Relaxed point defects in Tm3Ag3Sb4 (I-43d)

Each is one defect in a periodic cell, named by the atoms that it adds and removes. Nearby atoms may have rearranged, and its site needn't be the most stable one. Unless it was free, the lattice is the bulk crystal's, which may come from another functional.

Tm in place of one Ag atom (Ag17Sb24Tm19, charge +2), loosely relaxed in r2SCAN:
60
Lattice="0 0 -9.8343 0 9.8343 0 14.7515 4.9172 -4.9172" pbc="T T T"
Sb 13.914 8.986 -13.898
Sb 11.489 13.144 -13.14
Tm 8.57 4.916 -12.308
Ag 13.553 4.901 -12.283
Tm 11.125 9.836 -12.298
Sb 11.511 6.521 -11.446
Sb 8.227 8.236 -11.45
Tm 4.866 7.359 -11.087
Ag 9.859 12.359 -11.112
Sb 5.701 4.079 -10.674
Sb 4.054 10.691 -10.685
Sb 13.934 10.691 -10.704
Tm 7.289 11.269 -10.092
Ag 7.351 6.114 -9.911
Ag 2.462 8.604 -9.86
Tm 2.446 3.671 -9.808
Ag 12.346 8.627 -9.842
Tm 12.335 13.501 -9.839
Sb 10.695 10.767 -9.063
Sb 0.844 0.837 -8.996
Sb 8.947 4.068 -8.999
Tm 9.932 7.139 -8.859
Ag 4.919 2.422 -8.578
Tm 0.03 7.37 -8.6
Sb 6.506 8.156 -8.327
Sb 3.284 6.54 -8.226
Sb 13.148 6.554 -8.202
Ag 1.234 4.922 -7.394
Tm 6.057 4.917 -7.4
Ag 11.078 4.923 -7.405
Tm 3.595 9.823 -7.382
Tm 8.612 9.806 -7.385
Tm 13.535 9.839 -7.383
Sb 13.137 13.133 -6.559
Sb 3.283 3.31 -6.534
Sb 6.549 11.507 -6.453
Tm 0.036 2.464 -6.158
Ag 4.918 7.402 -6.177
Tm 9.933 12.519 -5.942
Sb 8.974 5.795 -5.793
Sb 0.854 8.989 -5.753
Sb 10.697 8.935 -5.671
Ag 2.463 1.238 -4.908
Ag 7.372 3.745 -4.888
Tm 2.451 6.145 -4.937
Tm 12.336 6.133 -4.918
Ag 12.342 11.062 -4.918
Tm 7.293 8.37 -4.661
Sb 5.693 5.75 -4.084
Sb 4.047 8.991 -4.096
Tm 4.888 2.484 -3.691
Ag 0.032 7.357 -3.693
Ag 9.88 7.303 -3.643
Sb 1.585 3.299 -3.308
Sb 8.225 11.462 -3.325
Ag 3.645 4.899 -2.455
Tm 1.193 9.834 -2.464
Ag 6.108 9.844 -2.483
Sb 1.603 6.516 -1.607
Ag 0.02 2.476 -1.217

Tm in place of one Ag atom (Ag17Sb24Tm19, charge +1, atomic moments summing to 0.9 μB), loosely relaxed in r2SCAN:
60
Lattice="0 0 -9.8343 0 9.8343 0 14.7515 4.9172 -4.9172" pbc="T T T"
Sb 13.9 8.969 -13.903
Sb 11.483 13.153 -13.166
Tm 8.654 4.929 -12.31
Ag 13.542 4.901 -12.279
Tm 11.114 9.845 -12.295
Sb 11.5 6.53 -11.444
Sb 8.248 8.245 -11.442
Tm 4.858 7.354 -11.111
Ag 9.938 12.334 -11.08
Sb 5.705 4.082 -10.668
Sb 4.053 10.701 -10.688
Sb 13.936 10.697 -10.704
Tm 7.356 11.306 -10.142
Ag 7.398 6.101 -9.93
Ag 2.463 8.603 -9.86
Tm 2.466 3.654 -9.798
Ag 12.366 8.63 -9.848
Tm 12.348 13.485 -9.809
Sb 0.842 0.839 -8.991
Sb 8.973 4.062 -8.994
Sb 10.693 10.718 -8.975
Tm 9.958 7.192 -8.807
Ag 4.965 2.398 -8.571
Tm 0.029 7.372 -8.6
Sb 6.347 8.087 -8.412
Sb 3.261 6.524 -8.21
Sb 13.14 6.542 -8.204
Tm 8.335 9.794 -7.464
Ag 1.214 4.903 -7.399
Tm 6.071 4.919 -7.393
Ag 11.074 4.899 -7.376
Tm 3.609 9.813 -7.383
Tm 13.539 9.845 -7.385
Sb 3.283 3.305 -6.548
Sb 13.155 13.134 -6.547
Sb 6.446 11.526 -6.328
Tm 0.036 2.454 -6.166
Ag 4.924 7.395 -6.154
Tm 9.909 12.385 -5.997
Sb 8.988 5.82 -5.8
Sb 0.856 8.993 -5.757
Sb 10.63 9.037 -5.774
Ag 2.468 1.238 -4.907
Ag 7.413 3.772 -4.876
Tm 2.455 6.122 -4.946
Tm 12.325 6.155 -4.92
Ag 12.359 11.056 -4.913
Tm 7.346 8.421 -4.665
Sb 5.71 5.756 -4.066
Sb 4.041 8.986 -4.081
Tm 4.885 2.491 -3.668
Ag 0.052 7.356 -3.69
Ag 9.92 7.373 -3.683
Sb 1.583 3.298 -3.312
Sb 8.254 11.49 -3.309
Ag 3.643 4.893 -2.455
Tm 1.197 9.837 -2.462
Ag 6.119 9.851 -2.482
Sb 1.605 6.506 -1.596
Ag 0.022 2.474 -1.222

Ag in place of one Sb atom (Ag19Sb23Tm18, charge +2), relaxed in r2SCAN:
60
Lattice="0 0 -9.8343 0 9.8343 0 14.7515 4.9172 -4.9172" pbc="T T T"
Sb 13.944 8.916 -13.906
Tm 14.736 12.261 -13.455
Sb 11.464 13.102 -13.153
Tm 8.57 4.909 -12.3
Ag 13.483 4.931 -12.278
Tm 11.02 9.83 -12.301
Sb 11.447 6.572 -11.474
Sb 8.185 8.245 -11.424
Tm 4.951 7.335 -11.114
Ag 9.828 12.297 -11.075
Tm 14.699 7.383 -10.933
Sb 5.742 4.077 -10.69
Sb 13.916 10.653 -10.667
Sb 3.942 10.696 -10.648
Tm 2.479 3.837 -9.871
Ag 7.373 6.148 -9.835
Ag 2.484 8.58 -9.819
Ag 12.262 8.622 -9.811
Tm 7.387 11.05 -9.817
Tm 12.263 13.479 -9.8
Ag 0.75 0.74 -9.062
Sb 8.977 4.083 -9.012
Sb 10.657 10.689 -8.984
Ag 4.924 2.446 -8.643
Tm 9.808 7.385 -8.583
Sb 3.263 6.529 -8.189
Sb 13.127 6.522 -8.204
Sb 6.521 8.205 -8.205
Ag 1.202 4.887 -7.373
Tm 6.138 4.884 -7.393
Ag 11.054 4.891 -7.396
Tm 3.822 9.777 -7.37
Ag 8.599 9.822 -7.356
Tm 13.587 9.857 -7.405
Sb 3.24 3.236 -6.616
Sb 6.537 11.455 -6.557
Sb 13.168 13.139 -6.534
Ag 4.933 7.332 -6.139
Tm 9.861 12.267 -6.117
Sb 0.859 9.034 -5.882
Sb 8.998 5.768 -5.764
Sb 10.66 8.998 -5.733
Ag 2.472 1.205 -4.966
Tm 12.215 6.172 -4.957
Ag 7.407 3.689 -4.947
Tm 2.464 6.097 -4.949
Tm 7.345 8.649 -4.895
Ag 12.349 11.024 -4.934
Sb 5.76 5.739 -4.091
Sb 4.068 8.99 -4.099
Tm 4.919 2.468 -3.767
Ag 0.024 7.403 -3.737
Ag 9.793 7.385 -3.672
Sb 1.644 3.24 -3.296
Sb 8.172 11.468 -3.292
Ag 3.693 4.89 -2.508
Tm 1.283 9.82 -2.505
Ag 6.083 9.859 -2.425
Sb 1.636 6.551 -1.646
Ag 0.007 2.455 -1.226

Ag in place of one Sb atom (Ag19Sb23Tm18, charge -4), relaxed in r2SCAN:
60
Lattice="0 0 -9.8343 0 9.8343 0 14.7515 4.9172 -4.9172" pbc="T T T"
Sb 13.924 8.96 -13.949
Sb 11.394 13.111 -13.108
Tm 8.638 4.89 -12.299
Ag 13.477 4.886 -12.303
Tm 11.075 9.796 -12.314
Sb 8.227 8.206 -11.492
Sb 11.426 6.509 -11.418
Tm 4.933 7.35 -11.084
Ag 9.827 12.246 -11.038
Sb 5.809 4.042 -10.667
Sb 4.065 10.655 -10.656
Sb 13.909 10.731 -10.728
Ag 2.472 8.587 -9.873
Ag 12.411 8.593 -9.901
Tm 2.365 3.4 -9.753
Ag 7.411 6.133 -9.826
Tm 7.352 11.032 -9.831
Tm 12.312 13.508 -9.808
Ag 0.834 0.842 -8.991
Sb 8.98 4.047 -8.984
Sb 10.686 10.628 -8.996
Tm 9.883 7.382 -8.662
Tm 0.023 7.561 -8.681
Ag 4.961 2.428 -8.559
Sb 3.375 6.525 -8.256
Sb 13.101 6.518 -8.253
Sb 6.543 8.211 -8.239
Tm 3.313 9.925 -7.451
Ag 11.041 4.943 -7.359
Ag 1.235 5.029 -7.443
Tm 6.046 4.953 -7.364
Ag 8.608 9.815 -7.363
Tm 13.517 9.839 -7.386
Sb 13.084 13.113 -6.567
Tm 0.093 2.383 -6.453
Sb 3.279 3.316 -6.516
Sb 6.533 11.421 -6.481
Ag 14.744 7.359 -6.186
Ag 4.876 7.512 -6.174
Tm 9.831 12.298 -6.137
Sb 8.949 5.768 -5.78
Sb 0.792 9.031 -5.777
Sb 10.697 8.994 -5.775
Ag 7.361 3.702 -4.908
Tm 2.466 6.141 -4.912
Tm 12.486 6.109 -4.898
Tm 7.386 8.56 -4.91
Ag 12.312 11.076 -4.898
Ag 2.411 1.245 -4.824
Sb 5.704 5.783 -4.086
Sb 4.032 9 -4.036
Tm 4.89 2.447 -3.693
Ag 9.903 7.331 -3.727
Ag 0.036 7.369 -3.678
Sb 1.564 3.377 -3.332
Sb 8.236 11.434 -3.316
Ag 6.151 9.847 -2.483
Ag 3.68 4.84 -2.376
Tm 1.143 9.833 -2.303
Sb 1.635 6.49 -1.617

Sb in place of one Ag atom (Ag35Sb49Tm36, charge +3, atomic moments summing to 0.6 μB), relaxed in r2SCAN:
120
Lattice="-9.8343 0 9.8343 -9.8343 0 -9.8343 -4.9172 -14.7515 -4.9172" pbc="T T T"
Ag -13.528 -9.817 -12.298
Sb -11.472 -11.452 -11.42
Tm -14.747 -12.286 -11.064
Ag -12.334 -13.509 -9.778
Ag -17.182 -11.056 -9.843
Tm -12.294 -8.588 -9.842
Ag -12.269 -3.699 -9.824
Sb -10.647 -5.745 -8.984
Ag -14.745 -7.387 -8.597
Tm -9.832 -2.446 -8.606
Tm -9.881 -12.262 -8.508
Sb -16.35 -13.129 -8.21
Sb -13.146 -11.421 -8.183
Ag -8.602 -14.746 -7.355
Tm -15.964 -9.836 -7.364
Ag -11.064 -9.785 -7.373
Tm -13.515 -4.934 -7.386
Ag -8.572 -4.904 -7.38
Ag -11.058 0.001 -7.374
Sb -13.128 -8.2 -6.53
Sb -16.373 -6.57 -6.526
Ag -14.732 -12.3 -6.104
Tm -9.809 -7.362 -6.132
Ag -14.725 -2.495 -6.149
Sb -20.536 -13.902 -5.791
Sb -10.661 -4.053 -5.769
Sb -10.681 -13.867 -5.734
Sb -18.851 -10.674 -5.737
Sb -8.994 -10.652 -5.75
Sb -9.015 -0.85 -5.727
Tm -17.301 -13.404 -5.029
Tm -7.361 -13.491 -4.899
Tm -12.254 -10.977 -4.919
Ag -17.198 -8.638 -4.89
Ag -7.363 -8.597 -4.905
Ag -12.268 -6.133 -4.937
Tm -17.158 -3.821 -4.913
Tm -7.426 -3.714 -4.866
Tm -12.283 -1.255 -4.943
Sb -13.657 -13.958 -4.184
Sb -23.76 -13.925 -4.094
Sb -5.76 -10.673 -4.068
Sb -13.904 -4.103 -4.067
Sb -4.097 -4.118 -4.086
Sb -15.627 -0.878 -4.102
Sb -15.596 -10.72 -4.025
Sb -5.8 -0.845 -4.019
Ag -19.753 -12.294 -3.708
Ag -9.805 -12.258 -3.675
Tm -14.738 -7.377 -3.714
Tm -4.899 -7.373 -3.7
Ag -9.869 -2.477 -3.657
Sb -21.281 -8.205 -3.304
Sb -11.435 -8.191 -3.304
Sb -18.049 -6.559 -3.29
Sb -8.216 -6.534 -3.294
Tm -18.49 -9.83 -2.457
Ag -13.513 -9.785 -2.462
Ag -13.536 0.001 -2.493
Tm -8.619 -0.031 -2.461
Tm -21.066 -14.738 -2.439
Sb -15.949 -14.657 -2.399
Tm -8.599 -9.809 -2.449
Ag -15.97 -4.971 -2.437
Tm -11.088 -4.93 -2.434
Ag -6.139 -4.947 -2.441
Sb -8.195 -13.13 -1.612
Sb -11.432 -11.416 -1.615
Sb -18.044 -3.334 -1.632
Sb -8.205 -3.326 -1.633
Sb -11.477 -1.607 -1.584
Sb -18.397 -13.12 -1.484
Tm -14.783 -2.491 -1.322
Ag -19.672 -7.371 -1.218
Ag -9.828 -7.365 -1.217
Tm -4.85 -2.519 -1.249
Tm -14.655 -12.141 -1.086
Sb -15.612 -8.993 -0.832
Sb -5.753 -8.981 -0.842
Sb -13.896 -5.772 -0.81
Sb -4.057 -5.774 -0.831
Ag -7.236 -1.305 -0.056
Ag -17.219 -1.234 -0.056
Ag -12.223 -13.477 0.015
Ag -17.232 -11.094 -0.027
Tm -12.276 -8.577 0.003
Tm -17.204 -6.203 0.005
Tm -7.362 -6.184 0.001
Ag -12.322 -3.656 0.05
Sb -18.824 -9.007 0.839
Sb -8.978 -8.996 0.847
Sb -10.694 -5.747 0.846
Tm -9.723 -2.549 1.117
Tm -9.794 -12.242 1.239
Ag -14.746 -7.404 1.244
Sb -16.364 -13.151 1.594
Sb -13.114 -11.447 1.647
Sb -6.493 -3.351 1.612
Sb -16.302 -3.272 1.567
Sb -13.35 -1.642 1.623
Sb -3.282 -1.622 1.612
Tm -6.002 0 2.444
Tm -13.546 -14.729 2.462
Tm -16.01 -9.835 2.457
Ag -11.054 -9.815 2.455
Tm -13.556 -4.944 2.479
Ag -8.598 -4.945 2.451
Sb -13.12 -8.219 3.305
Sb -16.36 -6.535 3.305
Ag -14.772 -12.281 3.682
Tm -9.816 -7.383 3.714
Ag -14.847 -2.464 3.747
Sb -10.668 -4.046 4.048
Sb -8.737 -0.9 4.14
Tm -12.339 -11.031 4.895
Ag -12.26 -6.137 4.9
Tm -12.385 -1.395 5.041
Ag -9.803 -2.471 6.125
Tm -11.043 -4.934 7.38
Sb -11.434 -1.634 8.208

One Ag vacancy (Ag35Sb48Tm36, charge -1), relaxed in r2SCAN:
119
Lattice="-9.8343 0 9.8343 -9.8343 0 -9.8343 -4.9172 -14.7515 -4.9172" pbc="T T T"
Ag -13.514 -9.833 -12.295
Tm -14.744 -12.291 -11.055
Ag -12.289 -13.514 -9.84
Tm -12.287 -8.592 -9.833
Sb -10.676 -5.747 -8.982
Tm -9.81 -12.288 -8.649
Ag -14.755 -7.379 -8.595
Tm -9.825 -2.451 -8.61
Sb -16.367 -13.133 -8.223
Sb -13.131 -11.443 -8.221
Tm -13.529 -14.736 -7.386
Tm -15.988 -9.846 -7.372
Ag -11.056 -9.845 -7.373
Tm -13.552 -4.899 -7.371
Ag -8.592 -4.903 -7.378
Ag -11.056 0.001 -7.374
Ag -18.422 -14.742 -7.341
Sb -13.125 -8.224 -6.538
Sb -16.383 -6.519 -6.537
Sb -6.535 -6.539 -6.534
Ag -14.746 -12.303 -6.145
Tm -9.828 -7.372 -6.139
Ag -14.751 -2.424 -6.136
Sb -10.672 -13.914 -5.773
Sb -18.811 -10.688 -5.757
Sb -8.993 -10.691 -5.753
Sb -10.672 -4.061 -5.762
Sb -8.986 -0.844 -5.753
Sb -20.486 -13.907 -5.735
Tm -7.373 -13.526 -4.93
Tm -22.097 -11.092 -4.909
Tm -12.301 -11.12 -4.922
Ag -17.215 -8.594 -4.91
Ag -7.38 -8.608 -4.907
Ag -12.285 -6.141 -4.935
Tm -7.34 -3.652 -4.929
Tm -12.29 -1.223 -4.906
Tm -17.09 -13.652 -4.77
Sb -23.735 -13.915 -4.073
Sb -15.583 -10.663 -4.09
Sb -5.759 -10.675 -4.067
Sb -13.905 -4.07 -4.081
Sb -15.59 -0.817 -4.055
Sb -5.738 -0.818 -4.094
Sb -14.041 -13.971 -4.03
Ag -19.611 -12.309 -3.674
Ag -9.834 -12.318 -3.689
Tm -14.739 -7.378 -3.678
Tm -4.908 -7.37 -3.691
Ag -9.818 -2.464 -3.685
Sb -21.279 -8.203 -3.3
Sb -11.457 -8.219 -3.303
Sb -18.049 -6.512 -3.301
Sb -8.218 -6.523 -3.301
Tm -20.848 -14.748 -2.456
Tm -11.112 -14.75 -2.457
Ag -13.526 -9.87 -2.456
Tm -18.454 -9.824 -2.459
Tm -8.631 -9.841 -2.464
Ag -15.97 -4.904 -2.464
Ag -6.139 -4.912 -2.465
Ag -3.67 0.001 -2.497
Tm -11.064 -4.91 -2.448
Sb -17.899 -13.192 -1.681
Sb -8.214 -13.147 -1.622
Sb -21.27 -11.455 -1.631
Sb -11.467 -11.483 -1.625
Sb -18.038 -3.3 -1.616
Sb -8.21 -3.305 -1.616
Sb -11.453 -1.636 -1.619
Sb -1.623 -1.612 -1.614
Tm -14.847 -12.445 -1.358
Ag -19.664 -7.358 -1.224
Ag -9.837 -7.371 -1.229
Tm -14.727 -2.454 -1.184
Tm -4.919 -2.435 -1.223
Sb -15.582 -8.98 -0.853
Sb -5.76 -8.98 -0.845
Sb -13.91 -5.758 -0.833
Sb -4.083 -5.759 -0.829
Ag -12.329 -13.531 0.006
Ag -17.198 -11.06 -0.043
Ag -7.37 -11.064 -0.022
Tm -12.293 -8.61 -0.003
Tm -17.199 -6.152 -0.006
Tm -7.387 -6.14 0
Ag -12.295 -3.682 0.033
Ag -2.468 -3.682 0.012
Ag -17.191 -1.226 -0.002
Ag -7.406 -1.21 -0.013
Sb -18.823 -9 0.839
Sb -8.997 -9.005 0.835
Sb -10.67 -5.751 0.852
Tm -9.831 -12.309 1.227
Ag -14.742 -7.384 1.235
Tm -9.931 -2.296 1.361
Sb -16.363 -13.108 1.613
Sb -13.136 -11.44 1.613
Sb -16.342 -3.285 1.629
Sb -6.541 -3.259 1.621
Sb -3.302 -1.6 1.619
Sb -12.989 -1.552 1.677
Ag -8.611 -4.865 2.447
Tm -15.978 -9.842 2.45
Ag -11.055 -9.846 2.465
Tm -13.538 -4.912 2.454
Sb -13.12 -8.227 3.299
Ag -14.736 -12.285 3.695
Tm -9.823 -7.365 3.676
Ag -14.691 -2.431 3.686
Sb -9.12 -0.786 4.032
Sb -10.664 -4.058 4.093
Tm -12.173 -1.092 4.762
Ag -12.283 -6.141 4.895
Tm -7.381 -3.628 4.916
Sb -13.893 -4.073 5.761
Ag -9.825 -2.436 6.153
Tm -11.067 -4.896 7.373
Tm -8.608 -0.001 7.385

One Tm vacancy (Ag36Sb48Tm35, charge -3), relaxed in r2SCAN:
119
Lattice="-9.8343 0 9.8343 -9.8343 0 -9.8343 -4.9172 -14.7515 -4.9172" pbc="T T T"
Sb -13.961 -13.88 -13.917
Ag -13.536 -9.808 -12.306
Sb -11.478 -11.425 -11.427
Tm -14.691 -12.321 -11.071
Ag -12.261 -13.608 -9.93
Ag -17.191 -11.077 -9.853
Tm -12.277 -8.638 -9.849
Ag -12.291 -3.68 -9.822
Sb -8.995 -9.001 -8.989
Sb -10.688 -5.76 -8.993
Tm -9.85 -12.332 -8.68
Ag -14.743 -7.385 -8.602
Tm -9.773 -2.428 -8.596
Sb -16.361 -13.139 -8.226
Sb -13.141 -11.494 -8.227
Tm -13.516 -14.749 -7.442
Ag -8.593 -14.731 -7.357
Ag -11.064 -9.871 -7.384
Tm -15.991 -9.845 -7.363
Tm -13.539 -4.91 -7.383
Ag -8.624 -4.932 -7.363
Ag -11.089 -0.005 -7.373
Sb -13.132 -8.253 -6.544
Sb -16.37 -6.545 -6.53
Sb -6.545 -6.538 -6.529
Ag -14.774 -12.301 -6.137
Tm -9.844 -7.392 -6.147
Ag -14.763 -2.456 -6.149
Sb -20.497 -13.888 -5.802
Sb -10.684 -13.899 -5.755
Sb -10.696 -4.083 -5.757
Sb -18.839 -10.705 -5.704
Sb -8.999 -10.686 -5.746
Sb -9.042 -0.886 -5.746
Tm -7.353 -3.602 -4.962
Tm -17.277 -13.533 -4.895
Tm -7.361 -13.497 -4.918
Tm -22.112 -11.148 -4.874
Tm -12.31 -11.104 -4.927
Ag -17.23 -8.605 -4.891
Ag -7.397 -8.599 -4.902
Ag -12.303 -6.164 -4.945
Tm -12.282 -1.269 -4.92
Sb -13.906 -13.921 -4.085
Sb -15.609 -10.675 -4.065
Sb -5.775 -10.657 -4.07
Sb -13.913 -4.09 -4.086
Sb -15.605 -0.846 -4.073
Sb -5.754 -0.855 -4.028
Ag -9.845 -12.302 -3.674
Tm -14.76 -7.366 -3.679
Tm -4.913 -7.358 -3.708
Ag -9.853 -2.486 -3.674
Ag -19.729 -12.429 -3.597
Sb -21.281 -8.203 -3.309
Sb -11.454 -8.222 -3.306
Sb -18.055 -6.507 -3.296
Sb -8.235 -6.522 -3.3
Tm -18.52 -9.909 -2.468
Ag -13.527 -9.835 -2.463
Tm -8.617 -9.846 -2.453
Ag -15.981 -4.888 -2.452
Tm -11.074 -4.933 -2.46
Ag -6.146 -4.911 -2.483
Ag -13.508 -0.022 -2.484
Sb -18.012 -13.137 -1.588
Sb -8.23 -13.147 -1.611
Sb -11.465 -11.457 -1.605
Sb -18.046 -3.256 -1.61
Sb -8.217 -3.316 -1.623
Sb -11.455 -1.639 -1.61
Sb -1.618 -1.619 -1.612
Tm -4.923 -2.443 -1.265
Tm -14.767 -12.292 -1.21
Ag -19.658 -7.372 -1.229
Ag -9.832 -7.389 -1.223
Tm -14.768 -2.42 -1.145
Sb -15.59 -8.957 -0.846
Sb -5.771 -8.98 -0.841
Sb -13.912 -5.761 -0.839
Sb -4.079 -5.76 -0.847
Ag -12.309 -13.525 0.025
Ag -17.19 -11.039 -0.02
Tm -12.292 -8.608 0.016
Tm -7.374 -6.161 -0.013
Tm -17.2 -6.111 0.008
Ag -12.28 -3.71 0.011
Ag -7.376 -1.231 -0.028
Ag -17.166 -1.14 0.098
Sb -8.994 -9.02 0.855
Sb -10.672 -5.777 0.852
Ag -14.742 -7.364 1.243
Tm -9.847 -2.458 1.224
Tm -9.839 -12.313 1.268
Sb -16.367 -13.112 1.61
Sb -13.142 -11.441 1.628
Sb -16.39 -3.323 1.595
Sb -6.536 -3.302 1.606
Sb -13.095 -1.617 1.588
Sb -3.321 -1.613 1.611
Ag -11.064 -9.851 2.491
Tm -15.989 -9.821 2.46
Ag -8.604 -4.921 2.462
Tm -13.594 -4.832 2.468
Ag -11.044 0 2.461
Tm -6.168 -0.003 2.462
Sb -13.133 -8.224 3.302
Ag -14.809 -2.319 3.604
Ag -14.774 -12.268 3.686
Tm -9.833 -7.386 3.705
Sb -10.683 -4.062 4.069
Sb -8.995 -0.845 4.093
Ag -12.293 -6.135 4.891
Tm -7.391 -3.658 4.923
Tm -12.361 -1.222 4.891
Sb -13.919 -4.06 5.711
Ag -9.853 -2.454 6.149
Tm -11.07 -4.914 7.37
Tm -8.595 -0.001 7.448
